Relaxed crystal structures

MnTi3Se6 (R-3), relaxed in r2SCAN:
{"group": "R-3", "cell": {"a": 6.254, "c": 18.717}, "sites": [["Mn", "3a", 0, 0, 0], ["Ti", "3b", 0, 0, 0.5], ["Ti", "6c", 0, 0, 0.1673], ["Se", "18f", -0.0009, 0.3357, 0.9148]]}

Mn2TaSe6 (C2/m), relaxed in r2SCAN:
{"group": "C2/m", "cell": {"a": 17.332, "b": 3.596, "c": 6.438, "beta": 98.99}, "sites": [["Ta", "2a", 0, 0, 0], ["Mn", "4i", 0.6652, 0, 0.544], ["Se", "4i", 0.0751, 0, 0.3809], ["Se", "4i", 0.5899, 0, 0.8885], ["Se", "4i", 0.2491, 0, 0.7335]]}

MgMnTe2 (P-4m2), relaxed in r2SCAN:
{"group": "P-4m2", "cell": {"a": 4.518, "c": 6.392}, "sites": [["Mg", "1a", 0, 0, 0], ["Mn", "1c", 0.5, 0.5, 0.5], ["Te", "2g", 0, 0.5, 0.2573]]}

MgMnTe2 (I-42d), relaxed in r2SCAN:
{"group": "I-42d", "cell": {"a": 6.398, "c": 12.755}, "sites": [["Mg", "4a", 0, 0, 0], ["Mn", "4b", 0, 0, 0.5], ["Te", "8d", 0.2583, 0.25, 0.125]]}

Mn3PdS6 (R-3), relaxed in r2SCAN:
{"group": "R-3", "cell": {"a": 5.977, "c": 17.422}, "sites": [["Mn", "3a", 0, 0, 0], ["Mn", "6c", 0, 0, 0.3292], ["Pd", "3b", 0, 0, 0.5], ["S", "18f", -0.0064, 0.3351, 0.7427]]}

Mn3PdS6 (C2/m), relaxed in r2SCAN:
{"group": "C2/m", "cell": {"a": 16.445, "b": 3.714, "c": 6.271, "beta": 107.85}, "sites": [["Mn", "2a", 0, 0, 0], ["Mn", "4i", 0.6808, 0, 0.6509], ["Pd", "2d", 0, 0.5, 0.5], ["S", "4i", 0.0751, 0, 0.4101], ["S", "4i", 0.6106, 0, 0.9571], ["S", "4i", 0.2846, 0, 0.7421]]}

KGdS2 (R-3m), relaxed in r2SCAN:
{"group": "R-3m", "cell": {"a": 4.089, "c": 21.962}, "sites": [["K", "3a", 0, 0, 0], ["Gd", "3b", 0, 0, 0.5], ["S", "6c", 0, 0, 0.2348]]}
